Relaxed point defects in AgScSe2O8 (C2/m)

Each is one defect in a periodic cell, named by the atoms that it adds and removes. Nearby atoms may have rearranged, and its site needn't be the most stable one. Unless it was free, the lattice is the bulk crystal's, which may come from another functional.

Sc in place of one Se atom (Ag8O64Sc9Se15, charge -3), loosely relaxed in r2SCAN:
96
Lattice="0 -11.2207 0 -8.151 -5.6103 -7.5951 9.0208 -5.6103 -6.9963" pbc="T T T"
Se -0.506 -19.632 -12.637
Se -0.503 -14.037 -12.636
O 0.46 -18.292 -12.388
O 0.455 -15.384 -12.398
O 0.458 -12.714 -12.432
O 0.446 -9.742 -12.442
O -1.631 -19.634 -11.416
O -1.627 -14.035 -11.415
O 2.687 -16.827 -11.244
Sc -3.645 -13.991 -11.063
O 2.539 -11.209 -11.057
Sc -3.647 -8.452 -11.061
Sc 0.697 -16.833 -10.893
Sc 0.735 -11.222 -10.876
O -1.368 -16.835 -10.597
O -1.426 -11.223 -10.523
O 2.936 -14.073 -10.309
O 2.939 -8.36 -10.3
O -3.447 -18.171 -9.61
O -3.449 -15.495 -9.614
O -3.527 -12.553 -9.577
O -3.532 -9.894 -9.579
Se -2.48 -16.831 -9.381
O 0.853 -18.248 -9.33
O 0.855 -15.41 -9.336
O 0.764 -12.76 -9.323
Se -2.547 -11.221 -9.325
O 0.759 -9.676 -9.329
O 5.307 -18.178 -9.093
O 5.294 -15.488 -9.098
Se 1.805 -14.043 -9.123
O 5.21 -12.58 -9.143
O 5.203 -9.868 -9.142
Se 1.802 -8.395 -9.12
Se 6.268 -16.828 -8.971
Se 6.16 -11.222 -9.035
O -6.377 -13.907 -8.105
O -6.39 -8.55 -8.095
O -1.864 -16.829 -7.886
O -1.94 -11.219 -7.826
Ag -7.773 -16.828 -7.639
O 7.108 -16.819 -7.574
O 2.413 -14.038 -7.614
Ag -8.039 -11.214 -7.607
O 6.932 -11.218 -7.604
O 2.406 -8.408 -7.609
Ag -4.27 -14.75 -7.4
Ag 0.424 -11.217 -7.376
Ag -4.278 -7.682 -7.408
O -5.649 -5.611 -7.428
Ag 0.449 -16.832 -7.299
Ag 4.731 -14.033 -7.154
Ag 4.728 -8.408 -7.155
O -1.732 -13.992 -6.89
O -5.882 -11.233 -6.947
O -1.729 -8.442 -6.89
O 2.794 -5.609 -6.79
O 2.783 -11.219 -6.747
O 6.993 -13.948 -6.525
O 6.994 -8.479 -6.524
Se -1 -13.985 -5.455
Se -5.203 -11.223 -5.47
Se -0.997 -8.459 -5.455
Sc -5.185 -5.61 -5.53
O 0.044 -12.669 -5.344
O -4.255 -12.546 -5.251
O -4.253 -9.898 -5.264
O 0.039 -9.781 -5.346
O -0.014 -7.096 -5.316
Se 3.364 -5.61 -5.275
O -0.024 -4.132 -5.32
Se 3.381 -11.221 -5.243
O -4.033 -7.186 -5.203
O -4.025 -4.039 -5.2
O 4.336 -12.567 -5.002
O 4.341 -9.878 -5.003
O 4.327 -6.948 -5.028
O 4.328 -4.273 -5.028
O -1.892 -13.91 -4.073
O -1.891 -8.528 -4.075
O 2.201 -5.608 -4.105
O 2.245 -11.22 -4.044
Sc 0.184 -11.223 -3.801
Sc -4.001 -8.386 -3.793
Sc 0.124 -5.612 -3.839
Sc -4 -2.841 -3.789
O -1.868 -5.611 -3.364
O -1.793 -11.219 -3.33
O 2.465 -8.39 -3.191
O 2.464 -2.831 -3.179
O 0.35 -12.714 -2.312
O 0.348 -9.722 -2.323
O 0.316 -7.045 -2.329
O 0.308 -4.17 -2.334
Se 1.271 -8.376 -2.044
Se 1.265 -2.846 -2.036

Sc in place of one Se atom (Ag8O64Sc9Se15, charge -2, atomic moments summing to 0.9 μB), loosely relaxed in r2SCAN:
96
Lattice="0 -11.2207 0 -8.151 -5.6103 -7.5951 9.0208 -5.6103 -6.9963" pbc="T T T"
Se -0.505 -19.642 -12.677
Se -0.509 -14.021 -12.673
O 0.458 -12.694 -12.478
O 0.457 -9.757 -12.498
O 0.459 -18.3 -12.431
O 0.451 -15.37 -12.438
O -1.611 -19.655 -11.438
O -1.615 -14.02 -11.433
O 2.667 -16.826 -11.274
Sc -3.632 -13.98 -11.084
Sc -3.629 -8.469 -11.084
O 2.488 -11.211 -11.014
Sc 0.678 -16.831 -10.935
Sc 0.663 -11.22 -10.889
O -1.407 -16.841 -10.652
Sc 4.998 -14.042 -10.74
O -1.463 -11.226 -10.541
O 2.925 -14.073 -10.291
O 2.931 -8.362 -10.284
O -3.456 -18.185 -9.578
O -3.465 -15.496 -9.594
O -3.545 -12.559 -9.576
O -3.547 -9.89 -9.579
O 0.829 -18.238 -9.363
Se -2.478 -16.834 -9.41
O 0.826 -15.418 -9.367
O 0.72 -12.768 -9.352
O 0.713 -9.665 -9.362
Se -2.569 -11.223 -9.327
O 5.195 -12.57 -9.161
O 5.194 -9.871 -9.156
O 5.317 -18.172 -9.063
O 5.311 -15.489 -9.073
Se 1.763 -14.047 -9.13
Se 1.762 -8.393 -9.131
Se 6.294 -16.828 -8.956
Se 6.158 -11.22 -9.027
O -6.274 -14.021 -8.115
O -6.259 -8.453 -8.12
O -1.842 -16.828 -7.919
O -1.94 -11.222 -7.838
Ag -7.661 -16.806 -7.645
O 7.163 -16.818 -7.58
O 2.347 -14.038 -7.613
Ag -8.035 -11.214 -7.602
O 6.916 -11.22 -7.591
O 2.337 -8.414 -7.61
Ag -4.133 -14.86 -7.356
Ag 0.435 -11.213 -7.379
O -5.447 -5.637 -7.415
Ag 0.47 -16.827 -7.294
Ag -4.132 -7.544 -7.349
Ag 4.676 -14.009 -7.156
Ag 4.67 -8.436 -7.159
O -5.847 -11.23 -6.969
O -1.787 -14.024 -6.852
O -1.809 -8.417 -6.85
O 2.796 -11.225 -6.758
O 2.798 -5.611 -6.806
O 6.971 -13.963 -6.553
O 6.967 -8.463 -6.549
Se -5.202 -11.22 -5.478
Se -1.023 -14.001 -5.429
Se -1.036 -8.441 -5.43
Sc -5.201 -5.601 -5.394
O 0.007 -12.675 -5.349
O -0.01 -9.769 -5.348
O -0.053 -7.083 -5.295
Se 3.366 -5.614 -5.291
O -0.045 -4.143 -5.291
O -4.25 -12.537 -5.229
Se 3.385 -11.223 -5.249
O -4.257 -9.894 -5.242
O -4.091 -7.203 -5.196
O -4.077 -4.012 -5.188
O 4.343 -12.564 -4.998
O 4.344 -9.88 -5.003
O 4.328 -6.953 -5.044
O 4.334 -4.279 -5.043
O 2.235 -11.218 -4.063
O 2.205 -5.613 -4.119
O -1.912 -13.924 -4.043
O -1.925 -8.51 -4.044
Sc 0.177 -11.226 -3.814
Sc 0.148 -5.612 -3.793
Sc -4.013 -2.788 -3.74
O -1.797 -11.221 -3.335
O -1.849 -5.608 -3.341
O 2.472 -8.409 -3.222
O 2.475 -2.817 -3.228
O 0.383 -12.696 -2.295
O 0.369 -9.745 -2.303
O 0.374 -7.056 -2.269
O 0.372 -4.164 -2.277
Se 1.316 -8.407 -2.04
Se 1.322 -2.819 -2.041

Se in place of one O atom (Ag8O63Sc8Se17, charge +2), loosely relaxed in r2SCAN:
96
Lattice="0 -11.2207 0 -8.151 -5.6103 -7.5951 9.0208 -5.6103 -6.9963" pbc="T T T"
Se -0.489 -19.646 -12.683
Se -0.496 -14.021 -12.705
O 0.513 -18.32 -12.538
O 0.535 -15.321 -12.527
O 0.414 -12.64 -12.387
O 0.45 -9.774 -12.32
O -1.625 -19.575 -11.487
O -1.621 -14.083 -11.499
O 2.773 -16.86 -11.378
Sc 0.735 -16.827 -11.089
Sc 0.205 -11.241 -10.875
O -1.246 -16.832 -10.615
O -1.7 -11.215 -10.492
O 2.916 -13.407 -10.385
O 2.913 -9.105 -10.352
Se 2.888 -11.183 -10.266
O 1.06 -18.361 -9.613
O -3.354 -18.167 -9.62
O -3.345 -15.488 -9.62
O 1.087 -15.347 -9.59
O -3.732 -12.592 -9.581
O -3.736 -9.846 -9.569
Se -2.379 -16.831 -9.411
O 5.016 -18.177 -9.297
O 5.022 -15.487 -9.287
O 0.586 -12.717 -9.311
Se -2.852 -11.218 -9.286
O 0.573 -9.77 -9.258
Se 1.752 -13.902 -9.181
O 5.338 -12.577 -9.216
O 5.354 -9.862 -9.216
Se 1.713 -8.565 -9.148
Se 5.993 -16.833 -9.046
Se 6.313 -11.225 -9.009
O -6.058 -14.118 -8.024
O -6.074 -8.335 -8.018
O -1.729 -16.834 -7.922
O -2.228 -11.225 -7.789
O 2.448 -13.959 -7.729
O 2.443 -8.47 -7.717
Ag -7.915 -11.226 -7.608
O 6.571 -16.842 -7.536
Ag -3.765 -14.026 -7.47
O 6.963 -11.231 -7.53
Ag -3.782 -8.42 -7.456
Ag 0.487 -16.813 -7.305
Ag 0.102 -11.26 -7.209
Ag 4.774 -14.015 -7.128
O -5.64 -11.225 -7.079
Ag 4.766 -8.426 -7.134
Ag 8.887 -16.83 -7.025
O -1.499 -14.048 -6.866
O -1.513 -8.395 -6.868
O -6.109 -5.604 -6.763
O 2.749 -5.607 -6.767
O 2.523 -11.222 -6.743
O 7.086 -14.148 -6.594
O 7.072 -8.351 -6.616
Se -5.085 -11.232 -5.558
Se -5.128 -5.606 -5.48
Se -0.861 -14.057 -5.375
Se -0.875 -8.398 -5.378
O -4.195 -6.982 -5.394
O -4.189 -4.232 -5.396
O -4.162 -12.595 -5.285
Se 3.234 -11.222 -5.286
O -4.173 -9.865 -5.27
Se 3.417 -5.61 -5.286
O 0.121 -7.085 -5.16
O 0.125 -4.157 -5.167
O 0.038 -12.677 -5.14
O 4.225 -12.561 -5.109
O 4.225 -9.882 -5.11
O 0.016 -9.784 -5.149
O 4.374 -6.963 -5.082
O 4.375 -4.259 -5.074
O -1.969 -14.086 -4.135
O -1.986 -8.364 -4.142
O 2.206 -11.221 -3.993
O 2.349 -5.614 -4.027
Sc -3.95 -8.414 -3.762
Sc -3.93 -2.81 -3.766
Sc 4.464 -13.982 -3.56
Sc 0.186 -11.223 -3.591
Sc 4.467 -8.458 -3.566
Sc 0.35 -5.62 -3.621
O -1.682 -5.621 -3.302
O -1.889 -11.223 -3.243
O 2.453 -8.522 -3.181
O 2.45 -2.704 -3.173
O 0.366 -12.68 -2.073
O 0.373 -9.769 -2.072
O 0.498 -7.081 -2.091
O 0.493 -4.15 -2.097
Se 1.409 -8.466 -1.899
Se 1.4 -2.763 -1.896

Se in place of one O atom (Ag8O63Sc8Se17, charge -2), loosely relaxed in r2SCAN:
96
Lattice="0 -11.2207 0 -8.151 -5.6103 -7.5951 9.0208 -5.6103 -6.9963" pbc="T T T"
Se -0.39 -13.994 -12.676
Se -0.465 -19.652 -12.593
O 0.52 -18.322 -12.399
O 0.591 -15.322 -12.421
O 0.535 -12.642 -12.383
O 0.487 -9.768 -12.284
O -1.659 -19.612 -11.463
O -1.593 -14.012 -11.549
O 2.763 -16.854 -11.278
Sc 0.769 -16.834 -10.937
O 2.667 -11.281 -10.832
Sc 0.662 -11.233 -10.762
Sc 4.879 -8.526 -10.793
O -1.262 -16.796 -10.749
Sc 4.986 -14.092 -10.704
O -1.388 -11.238 -10.527
O 2.92 -14.072 -10.354
O 2.861 -8.428 -10.345
O -3.415 -18.043 -9.837
O -3.221 -15.359 -9.717
O -3.558 -12.515 -9.707
Se -2.388 -16.787 -9.55
O -3.47 -9.845 -9.596
Se -2.572 -11.22 -9.372
O 0.841 -18.265 -9.348
O 0.886 -15.438 -9.34
O 0.775 -12.782 -9.308
O 0.757 -9.714 -9.269
O 5.134 -18.281 -9.203
O 5.119 -15.594 -9.186
O 5.155 -9.953 -9.212
Se 1.822 -14.073 -9.121
O 5.213 -12.678 -9.103
Se 6.146 -11.291 -9.05
Se 1.78 -8.406 -9.102
Se 6.093 -16.934 -8.995
Se -5.809 -16.645 -8.261
O -6.211 -14.001 -8.198
O -1.811 -16.889 -8.034
O -5.627 -7.223 -8.001
O -1.998 -11.275 -7.859
O 2.481 -14.045 -7.643
O 6.863 -11.223 -7.593
O 2.453 -8.386 -7.63
O 6.704 -16.919 -7.489
Ag -3.918 -14.827 -7.352
Ag -3.711 -8.03 -7.367
Ag 0.292 -11.282 -7.268
Ag 0.415 -5.733 -7.253
Ag 4.856 -8.525 -7.152
Ag 4.844 -14.088 -7.121
Ag 8.924 -16.544 -6.966
O -5.833 -11.139 -6.995
O -1.763 -13.969 -6.896
O 2.76 -5.592 -6.875
O 2.647 -11.184 -6.803
O -1.597 -8.486 -6.848
O 7.215 -8.413 -6.607
O 7.156 -14.118 -6.531
Se -5.156 -11.25 -5.521
Se -1.049 -14.031 -5.439
Se -0.931 -8.541 -5.358
Se 3.362 -5.607 -5.371
O -0.089 -4.18 -5.377
O -4.28 -12.646 -5.331
Se 3.309 -11.241 -5.325
Se -5.473 -5.796 -5.297
O -0.073 -12.705 -5.193
O 4.246 -12.613 -5.157
O -4.165 -9.948 -5.25
O -0.02 -9.923 -5.229
O 0.046 -7.206 -5.166
O 4.34 -6.948 -5.169
O 4.307 -9.916 -5.088
O -4.509 -4.367 -5.135
O 4.327 -4.271 -5.102
O -4.233 -6.936 -4.963
O -2.107 -14.118 -4.173
O 2.231 -5.613 -4.18
O 2.233 -11.265 -4.078
O -2.023 -8.533 -4.122
Sc 0.171 -5.523 -3.754
Sc 4.505 -8.361 -3.608
Sc 4.371 -14.035 -3.53
Sc 0.254 -11.343 -3.505
O -1.884 -5.732 -3.369
O 2.477 -8.406 -3.291
O -1.827 -11.305 -3.224
O 2.485 -2.852 -2.972
O 0.201 -9.495 -2.447
O 0.274 -4.164 -2.38
O 0.357 -12.825 -2.158
O 0.499 -6.891 -2.205
Se 1.324 -8.322 -2.102
Se 1.356 -2.91 -1.679
Ag 0.119 -5.399 -0.153

Se in place of one O atom (Ag8O63Sc8Se17, charge -4), loosely relaxed in r2SCAN:
96
Lattice="0 -11.2207 0 -8.151 -5.6103 -7.5951 9.0208 -5.6103 -6.9963" pbc="T T T"
Se -0.197 -19.696 -12.7
Se -0.387 -13.967 -12.585
O 0.682 -18.295 -12.456
O 0.625 -15.272 -12.333
O 0.555 -12.619 -12.343
Se 3.42 -11.284 -12.211
O 0.78 -9.743 -12.249
O -1.465 -19.675 -11.656
O -1.592 -13.96 -11.459
Sc -3.512 -19.53 -11.12
O 2.818 -16.859 -11.127
Sc 0.796 -16.85 -10.934
O -1.19 -16.7 -10.77
Sc 4.931 -14.002 -10.659
Sc 0.786 -11.232 -10.706
Sc 4.89 -8.519 -10.663
O 2.72 -11.273 -10.504
O -1.323 -11.232 -10.503
O 2.903 -14.137 -10.245
O 2.874 -8.388 -10.196
O -3.453 -15.715 -10.051
O -3.518 -9.942 -9.697
O -3.42 -12.624 -9.575
O -2.742 -18.365 -9.549
Se -2.292 -16.786 -9.528
Se -2.518 -11.23 -9.363
O 0.772 -18.28 -9.343
O 0.924 -15.513 -9.252
O 0.715 -12.861 -9.265
O 5.201 -18.166 -9.16
O 0.714 -9.703 -9.193
O 5.29 -15.488 -9.052
Se 6.243 -16.859 -9.026
Se 1.8 -14.113 -9.025
O 5.038 -12.634 -9.009
Se 6.047 -11.29 -8.959
O 5.171 -9.862 -9.027
Se 1.726 -8.39 -9.02
O -6.451 -8.779 -8.446
O -1.684 -16.38 -8.084
O -6.377 -13.768 -8.144
O -1.941 -11.169 -7.852
Ag -7.704 -6.158 -7.913
Se -5.182 -16.909 -7.79
O 7.079 -16.955 -7.637
Ag -4.318 -8.153 -7.625
O 2.433 -14.047 -7.537
O 6.832 -11.36 -7.542
O 2.331 -8.333 -7.518
Ag -4.165 -14.569 -7.377
Ag 0.464 -11.277 -7.285
Ag 0.43 -5.7 -7.223
Ag 4.824 -8.241 -7.13
Ag 5.005 -14.01 -7.01
O 2.946 -11.239 -7.004
O -1.991 -13.906 -6.854
O -5.816 -11.173 -6.861
O -2.008 -8.415 -6.866
O 2.76 -5.614 -6.799
O 7.453 -14.198 -6.643
O 7.189 -8.408 -6.506
Se -1.168 -14 -5.463
Se 3.444 -11.127 -5.465
Se -1.16 -8.457 -5.484
O -0.131 -12.689 -5.379
Se -5.131 -11.26 -5.398
O -0.174 -9.804 -5.38
O -0.191 -7.107 -5.367
O -0.228 -4.154 -5.37
O 4.267 -9.681 -5.252
Se 3.276 -5.526 -5.263
O -4.272 -12.669 -5.23
O 4.501 -12.364 -5.092
O -4.148 -9.956 -5.13
O 4.195 -4.143 -5.08
O -4.53 -6.996 -4.978
O 4.305 -6.815 -4.98
O -4.509 -4.355 -4.947
O 2.174 -11.111 -4.422
O -2.112 -14.024 -4.109
O -2.082 -8.478 -4.108
O 2.072 -5.528 -4.141
Sc 0.21 -11.291 -3.78
Sc -0.103 -5.567 -3.693
Sc 4.488 -8.381 -3.547
O -1.851 -11.226 -3.394
O -2.181 -5.805 -3.41
O 2.483 -8.366 -3.186
O 2.943 -13.37 -2.931
O 0.386 -12.824 -2.545
O 0.169 -7.236 -2.463
Se 1.415 -3.032 -2.499
O 0.461 -9.843 -2.292
O -0.191 -4.378 -2.258
Se 1.254 -8.401 -2.062
Ag 0.182 -5.055 -0.14

Se in place of one O atom (Ag8O63Sc8Se17, charge +1, atomic moments summing to 0.8 μB), relaxed in r2SCAN:
96
Lattice="0 -11.2207 0 -8.151 -5.6103 -7.5951 9.0208 -5.6103 -6.9963" pbc="T T T"
Se -0.452 -13.99 -12.655
Se -0.442 -19.679 -12.638
O 0.538 -18.338 -12.485
O 0.554 -15.309 -12.476
O 0.475 -12.627 -12.309
O 0.508 -9.792 -12.256
O -1.6 -19.607 -11.461
O -1.603 -14.058 -11.472
O 2.772 -16.85 -11.384
Sc 0.755 -16.826 -11.05
Sc 0.296 -11.238 -10.747
O -1.25 -16.833 -10.625
O -1.641 -11.224 -10.437
O 2.893 -13.409 -10.214
O 2.894 -9.096 -10.15
Se 2.919 -11.17 -10.021
O -3.348 -18.17 -9.627
O -3.344 -15.492 -9.627
O -3.705 -12.59 -9.57
O -3.702 -9.853 -9.561
O 1.092 -18.293 -9.527
O 1.104 -15.399 -9.51
Se -2.375 -16.832 -9.414
O 5.03 -18.188 -9.342
O 5.036 -15.477 -9.336
Se -2.818 -11.223 -9.254
O 0.499 -12.804 -9.234
O 5.389 -12.598 -9.17
O 5.413 -9.84 -9.16
O 0.461 -9.662 -9.2
Se 6 -16.833 -9.119
Se 1.715 -13.935 -9.068
Se 6.344 -11.228 -9.002
Se 1.664 -8.526 -9.027
O -6.15 -14.034 -8.038
O -6.161 -8.42 -8.041
O -1.726 -16.835 -7.928
O -2.223 -11.229 -7.75
O 6.639 -16.839 -7.63
O 2.364 -13.992 -7.592
Ag -7.876 -11.218 -7.622
O 2.317 -8.442 -7.556
Ag -3.859 -14.211 -7.455
O 7.041 -11.241 -7.539
Ag -3.873 -8.224 -7.451
Ag 0.516 -16.816 -7.308
O -5.663 -5.615 -7.3
Ag 4.811 -14.049 -7.159
Ag 0.14 -11.256 -7.21
Ag 4.795 -8.385 -7.168
O -5.648 -11.233 -7.082
O -1.544 -14.049 -6.909
O -1.558 -8.397 -6.912
O 2.809 -5.607 -6.797
O 2.583 -11.223 -6.746
O 7.144 -14.188 -6.553
O 7.131 -8.301 -6.571
Se -5.373 -5.607 -5.672
Se -5.082 -11.23 -5.563
Se -0.909 -14.06 -5.418
Se -0.922 -8.395 -5.423
O -4.351 -6.957 -5.37
O -4.356 -4.248 -5.378
O -4.172 -12.596 -5.291
Se 3.269 -11.221 -5.277
O -4.186 -9.855 -5.289
Se 3.443 -5.613 -5.304
O 0.002 -12.686 -5.174
O -0.015 -9.773 -5.184
O 0.09 -7.086 -5.224
O 0.095 -4.154 -5.225
O 4.254 -12.562 -5.082
O 4.254 -9.88 -5.087
O 4.394 -6.968 -5.085
O 4.401 -4.265 -5.074
O -2.01 -14.112 -4.18
O -2.024 -8.344 -4.186
O 2.341 -5.617 -4.074
O 2.199 -11.221 -4.018
Sc -4.016 -8.331 -3.826
Sc -3.994 -2.894 -3.825
Sc 0.323 -5.622 -3.702
Sc 0.167 -11.22 -3.634
Sc 4.492 -14.003 -3.545
Sc 4.488 -8.442 -3.548
O -1.894 -11.225 -3.333
O -1.693 -5.619 -3.329
O 2.467 -8.509 -3.18
O 2.468 -2.72 -3.181
O 0.459 -7.075 -2.18
O 0.454 -4.155 -2.189
O 0.365 -12.687 -2.129
O 0.367 -9.761 -2.125
Se 1.378 -8.443 -1.937
Se 1.373 -2.788 -1.943
Ag 0.024 -0.019 -0.024

Se in place of one O atom (Ag8O63Sc8Se17, charge -1, atomic moments summing to 0.7 μB), loosely relaxed in r2SCAN:
96
Lattice="0 -11.2207 0 -8.151 -5.6103 -7.5951 9.0208 -5.6103 -6.9963" pbc="T T T"
Se -0.393 -13.976 -12.675
Se -0.469 -19.653 -12.614
O 0.514 -18.319 -12.414
O 0.586 -15.303 -12.417
O 0.538 -12.617 -12.403
O 0.492 -9.775 -12.333
O -1.654 -19.623 -11.474
O -1.584 -13.982 -11.532
O 2.749 -16.84 -11.291
Sc 0.754 -16.828 -10.94
Sc 0.639 -11.218 -10.771
O 2.685 -11.221 -10.767
O -1.289 -16.782 -10.745
Sc 4.975 -14.06 -10.716
Sc 4.908 -8.447 -10.748
O -1.393 -11.21 -10.508
O 2.919 -14.05 -10.361
O 2.876 -8.403 -10.353
O -3.458 -18.03 -9.842
O -3.264 -15.36 -9.68
O -3.569 -12.488 -9.699
O -3.458 -9.814 -9.555
Se -2.413 -16.786 -9.545
O 0.835 -18.261 -9.365
O 0.752 -12.781 -9.35
O 0.891 -15.435 -9.346
Se -2.573 -11.204 -9.348
O 0.764 -9.704 -9.292
O 5.123 -18.233 -9.172
O 5.116 -15.544 -9.187
O 5.179 -9.933 -9.222
Se 1.811 -14.057 -9.136
O 5.223 -12.659 -9.107
Se 6.161 -11.276 -9.059
Se 1.784 -8.395 -9.118
Se 6.085 -16.885 -8.995
O -6.226 -14.077 -8.163
Se -5.774 -16.78 -8.132
O -1.834 -16.906 -8.03
O -1.993 -11.281 -7.839
O -5.522 -7.249 -7.832
O 2.452 -14.001 -7.651
Ag -8.047 -11.19 -7.657
O 6.89 -11.2 -7.607
O 2.448 -8.376 -7.641
O 6.721 -16.869 -7.5
Ag -3.604 -8.107 -7.362
Ag -3.926 -14.784 -7.345
Ag 0.322 -11.302 -7.314
Ag 0.424 -5.719 -7.29
Ag 4.807 -14.052 -7.109
Ag 4.835 -8.547 -7.135
Ag 8.922 -16.624 -6.977
O -5.827 -11.148 -7.007
O -1.763 -14.013 -6.913
O -1.5 -8.503 -6.917
O 2.762 -5.57 -6.871
O 2.635 -11.163 -6.747
O 7.147 -14.101 -6.551
O 7.198 -8.389 -6.601
Se -1.048 -14.068 -5.458
Se -5.16 -11.226 -5.524
Se -0.905 -8.551 -5.4
Se 3.359 -5.609 -5.366
O -0.104 -4.227 -5.375
O -0.054 -12.747 -5.25
O -4.257 -12.601 -5.314
Se 3.304 -11.235 -5.274
O -4.193 -9.902 -5.267
O -0.011 -9.94 -5.246
O 0.093 -7.235 -5.192
O 4.326 -6.959 -5.171
Se -5.466 -5.68 -5.22
O 4.238 -12.612 -5.131
O -4.466 -4.282 -5.128
O 4.331 -4.283 -5.08
O 4.308 -9.917 -5.037
O -4.289 -6.879 -4.967
O -2.087 -14.1 -4.176
O -2.029 -8.508 -4.196
O 2.22 -5.631 -4.177
O 2.224 -11.27 -4.022
Sc 0.167 -5.609 -3.792
Sc 0.192 -11.37 -3.617
Sc 4.52 -8.344 -3.592
Sc 4.384 -14.044 -3.529
O -1.876 -5.739 -3.385
O 2.488 -8.42 -3.254
O -1.857 -11.276 -3.245
O 2.457 -2.898 -3.035
O 0.271 -9.614 -2.402
O 0.232 -4.198 -2.405
O 0.357 -12.819 -2.223
O 0.465 -6.966 -2.197
Se 1.328 -8.375 -2.079
Se 1.281 -2.977 -1.801

Se in place of one O atom (Ag8O63Sc8Se17, charge -3, atomic moments summing to 0.7 μB), loosely relaxed in r2SCAN:
96
Lattice="0 -11.2207 0 -8.151 -5.6103 -7.5951 9.0208 -5.6103 -6.9963" pbc="T T T"
Se -0.28 -19.66 -12.723
Se -0.43 -13.97 -12.628
O 0.66 -18.295 -12.502
O 0.611 -15.255 -12.407
O 0.499 -12.601 -12.41
O 0.69 -9.744 -12.344
O -1.487 -19.634 -11.61
O -1.584 -13.971 -11.45
O 2.831 -16.816 -11.153
Sc -3.552 -19.483 -11.029
Sc 0.815 -16.833 -11.01
O -1.183 -16.692 -10.835
Sc 0.663 -11.195 -10.815
O 2.674 -11.229 -10.757
Sc 4.986 -13.995 -10.619
Sc 4.938 -8.445 -10.629
O -1.378 -11.212 -10.543
O 2.936 -14.059 -10.298
O 2.89 -8.393 -10.262
O -3.394 -15.674 -9.927
O -3.524 -9.93 -9.631
O -2.715 -18.312 -9.474
Se -2.191 -16.762 -9.525
O -3.419 -12.617 -9.547
O 0.785 -18.265 -9.413
O 0.907 -15.448 -9.372
O 0.766 -12.773 -9.341
Se -2.522 -11.225 -9.344
O 0.741 -9.71 -9.278
O 5.176 -18.158 -9.097
Se 1.799 -14.07 -9.107
Se 1.729 -8.38 -9.096
Se 6.209 -16.842 -8.986
O 5.25 -15.477 -9.043
O 5.046 -12.612 -8.97
O 5.151 -9.864 -9.043
Se 6.057 -11.27 -8.931
O -6.515 -8.885 -8.433
O -1.557 -16.353 -8.091
O -6.331 -13.961 -8.096
Se -5.338 -17.139 -7.935
O -1.875 -11.178 -7.862
O 7.022 -16.91 -7.583
O 2.395 -14.049 -7.601
Ag -4.344 -8.371 -7.598
O 2.315 -8.327 -7.585
Ag -4.098 -14.828 -7.459
O 6.857 -11.283 -7.521
Ag 0.493 -11.286 -7.294
Ag 0.538 -5.704 -7.241
Ag 4.731 -8.272 -7.101
Ag 4.868 -14.006 -6.984
O 2.928 -11.23 -6.957
O -5.739 -11.199 -6.876
O -2.042 -13.939 -6.819
O -2.013 -8.4 -6.842
O 2.822 -5.615 -6.769
O 7.312 -14.138 -6.646
O 7.096 -8.398 -6.527
Se -1.175 -14.041 -5.454
Se -1.143 -8.487 -5.475
O -0.128 -12.737 -5.385
Se -5.086 -11.223 -5.398
Se 3.411 -11.13 -5.411
O -0.198 -9.864 -5.403
O -0.13 -7.167 -5.353
O -0.254 -4.212 -5.391
O -4.151 -9.874 -5.153
O 4.247 -9.694 -5.187
Se -5.431 -5.629 -5.214
Se 3.291 -5.517 -5.217
O -4.179 -12.583 -5.149
O 4.456 -12.374 -5.043
O -4.377 -4.293 -4.988
O 4.137 -4.097 -4.998
O -4.365 -6.913 -4.932
O 4.339 -6.784 -4.915
O 2.145 -11.123 -4.369
O -2.08 -14.033 -4.069
O -2.032 -8.488 -4.072
O 2.061 -5.571 -4.128
Sc 0.171 -11.33 -3.774
Sc -0.082 -5.635 -3.73
Sc 4.499 -8.374 -3.514
O -2.135 -5.815 -3.357
O -1.882 -11.237 -3.35
O 2.497 -8.405 -3.15
O 2.977 -13.282 -2.714
O 0.361 -12.854 -2.529
Se 1.383 -3.074 -2.49
O -0.123 -4.308 -2.378
O 0.4 -9.817 -2.33
O 0.277 -7.163 -2.322
Se 1.274 -8.439 -2.022
Ag 0.275 -0.613 -0.292
Ag 0.19 -5.085 -0.18
